Relaxed structures: Co(0001) on Sr-ended SrZrO3(101) (orthorhombic perovskite structure)

The metal film is strained to fit the substrate, and the learned potential PET-MAD placed it. DFT then relaxed the substrate's upper half and the film's two nearest planes, with the rest of the film rigid.

The substrate's slab alone (48 O, 16 Sr and 16 Zr atoms), relaxed in r2SCAN+rVV10:
80
Lattice="0 -8.1875 0 16.4056 0 0 0 0 26.0165" pbc="T T F"
O 4.224 -6.146 5.5
O 12.426 -6.146 5.5
O 2.16 -3.95 5.731
O 10.363 -3.95 5.731
O 8.1 -2.052 5.69
O 16.303 -2.052 5.69
O 2.164 -0.163 5.724
O 10.367 -0.163 5.724
Zr 4.196 -8.124 5.964
Zr 12.399 -8.124 5.964
Zr 4.192 -4.167 5.963
Zr 12.395 -4.167 5.963
Zr 0.12 -4.082 5.985
Zr 8.323 -4.082 5.985
Zr 0.126 -0.016 5.985
Zr 8.329 -0.016 5.985
O 4.343 -2.051 6.148
O 12.546 -2.051 6.148
O 0.217 -6.143 6.199
O 8.42 -6.143 6.199
O 6.255 -8.082 6.282
O 14.457 -8.082 6.282
O 6.255 -4.208 6.287
O 14.458 -4.208 6.287
Sr 2.253 -2.051 7.576
Sr 10.456 -2.051 7.576
Sr 6.393 -2.047 7.815
Sr 14.596 -2.047 7.815
O 3.889 -7.863 7.914
O 12.092 -7.863 7.914
O 3.889 -4.418 7.914
O 12.092 -4.418 7.914
O 0.383 -3.769 7.916
O 8.586 -3.769 7.916
O 0.383 -0.325 7.916
O 8.586 -0.325 7.916
Sr 6.082 -6.141 8.014
Sr 14.284 -6.141 8.014
Sr 2.035 -6.141 8.07
Sr 10.238 -6.141 8.07
O 7.948 -6.14 9.675
O 16.15 -6.14 9.675
O 3.722 -2.046 9.721
O 11.924 -2.046 9.721
O 6.225 -3.711 9.775
O 14.428 -3.711 9.775
O 6.225 -0.382 9.774
O 14.428 -0.382 9.774
Zr 4.165 -8.186 10.015
Zr 12.368 -8.186 10.015
Zr 0.083 -4.069 10.03
Zr 4.166 -4.094 10.015
Zr 8.286 -4.069 10.03
Zr 12.369 -4.094 10.015
Zr 0.083 -0.024 10.031
Zr 8.286 -0.024 10.031
O 2.116 -7.762 10.213
O 10.319 -7.762 10.213
O 4.606 -6.14 10.169
O 12.809 -6.14 10.169
O 2.116 -4.516 10.215
O 10.319 -4.516 10.215
O 0.362 -2.046 10.442
O 8.565 -2.046 10.442
Sr 2.435 -2.048 11.838
Sr 6.214 -2.046 11.777
Sr 10.638 -2.048 11.838
Sr 14.417 -2.046 11.777
Sr 6.317 -6.14 11.894
Sr 14.52 -6.14 11.894
O 8.085 -7.814 12.032
O 16.287 -7.814 12.032
Sr 1.788 -6.14 11.983
Sr 9.99 -6.14 11.983
O 8.084 -4.464 12.033
O 16.287 -4.464 12.033
O 4.311 -3.724 12.006
O 12.514 -3.724 12.006
O 4.31 -0.369 12.006
O 12.513 -0.369 12.006

The strained film alone (112 Co atoms), relaxed in r2SCAN+rVV10:
112
Lattice="0 -8.1875 0 16.4056 0 0 0 0 26.0165" pbc="T T F"
Co 1.446 -7.841 14.185
Co 3.79 -7.841 14.185
Co 6.134 -7.841 14.185
Co 8.477 -7.841 14.185
Co 10.821 -7.841 14.185
Co 13.165 -7.841 14.185
Co 15.508 -7.841 14.185
Co 0.275 -5.794 14.185
Co 2.618 -5.794 14.185
Co 4.962 -5.794 14.185
Co 7.306 -5.794 14.185
Co 9.649 -5.794 14.185
Co 11.993 -5.794 14.185
Co 14.337 -5.794 14.185
Co 1.446 -3.747 14.185
Co 3.79 -3.747 14.185
Co 6.134 -3.747 14.185
Co 8.477 -3.747 14.185
Co 10.821 -3.747 14.185
Co 13.165 -3.747 14.185
Co 15.508 -3.747 14.185
Co 0.275 -1.7 14.185
Co 2.618 -1.7 14.185
Co 4.962 -1.7 14.185
Co 7.306 -1.7 14.185
Co 9.649 -1.7 14.185
Co 11.993 -1.7 14.185
Co 14.336 -1.7 14.185
Co 0.275 -7.155 16.168
Co 2.618 -7.155 16.168
Co 4.962 -7.155 16.168
Co 7.305 -7.155 16.168
Co 9.649 -7.155 16.168
Co 11.993 -7.155 16.168
Co 14.336 -7.155 16.168
Co 1.446 -5.108 16.168
Co 3.79 -5.108 16.168
Co 6.134 -5.108 16.168
Co 8.477 -5.108 16.168
Co 10.821 -5.108 16.168
Co 13.165 -5.108 16.168
Co 15.508 -5.108 16.168
Co 0.275 -3.061 16.168
Co 2.618 -3.061 16.168
Co 4.962 -3.061 16.168
Co 7.305 -3.061 16.168
Co 9.649 -3.061 16.168
Co 11.993 -3.061 16.168
Co 14.336 -3.061 16.168
Co 1.446 -1.014 16.168
Co 3.79 -1.014 16.168
Co 6.134 -1.014 16.168
Co 8.477 -1.014 16.168
Co 10.821 -1.014 16.168
Co 13.165 -1.014 16.168
Co 15.508 -1.014 16.168
Co 1.443 -7.841 18.267
Co 3.787 -7.841 18.267
Co 6.13 -7.841 18.267
Co 8.474 -7.841 18.267
Co 10.818 -7.841 18.267
Co 13.161 -7.841 18.267
Co 15.505 -7.841 18.267
Co 0.271 -5.794 18.267
Co 2.615 -5.794 18.267
Co 4.958 -5.794 18.267
Co 7.302 -5.794 18.267
Co 9.646 -5.794 18.267
Co 11.989 -5.794 18.267
Co 14.333 -5.794 18.267
Co 1.443 -3.747 18.267
Co 3.787 -3.747 18.267
Co 6.13 -3.747 18.267
Co 8.474 -3.747 18.267
Co 10.818 -3.747 18.267
Co 13.161 -3.747 18.267
Co 15.505 -3.747 18.267
Co 0.271 -1.7 18.267
Co 2.615 -1.7 18.267
Co 4.958 -1.7 18.267
Co 7.302 -1.7 18.267
Co 9.646 -1.7 18.267
Co 11.989 -1.7 18.267
Co 14.333 -1.7 18.267
Co 0.271 -7.158 20.271
Co 2.615 -7.158 20.271
Co 4.958 -7.158 20.271
Co 7.302 -7.158 20.271
Co 9.646 -7.158 20.271
Co 11.989 -7.158 20.271
Co 14.333 -7.158 20.271
Co 1.443 -5.112 20.271
Co 3.787 -5.112 20.271
Co 6.13 -5.112 20.271
Co 8.474 -5.112 20.271
Co 10.818 -5.112 20.271
Co 13.161 -5.112 20.271
Co 15.505 -5.112 20.271
Co 0.271 -3.065 20.271
Co 2.615 -3.065 20.271
Co 4.958 -3.065 20.271
Co 7.302 -3.065 20.271
Co 9.646 -3.065 20.271
Co 11.989 -3.065 20.271
Co 14.333 -3.065 20.271
Co 1.443 -1.018 20.271
Co 3.787 -1.018 20.271
Co 6.13 -1.018 20.271
Co 8.474 -1.018 20.271
Co 10.818 -1.018 20.271
Co 13.161 -1.018 20.271
Co 15.505 -1.018 20.271
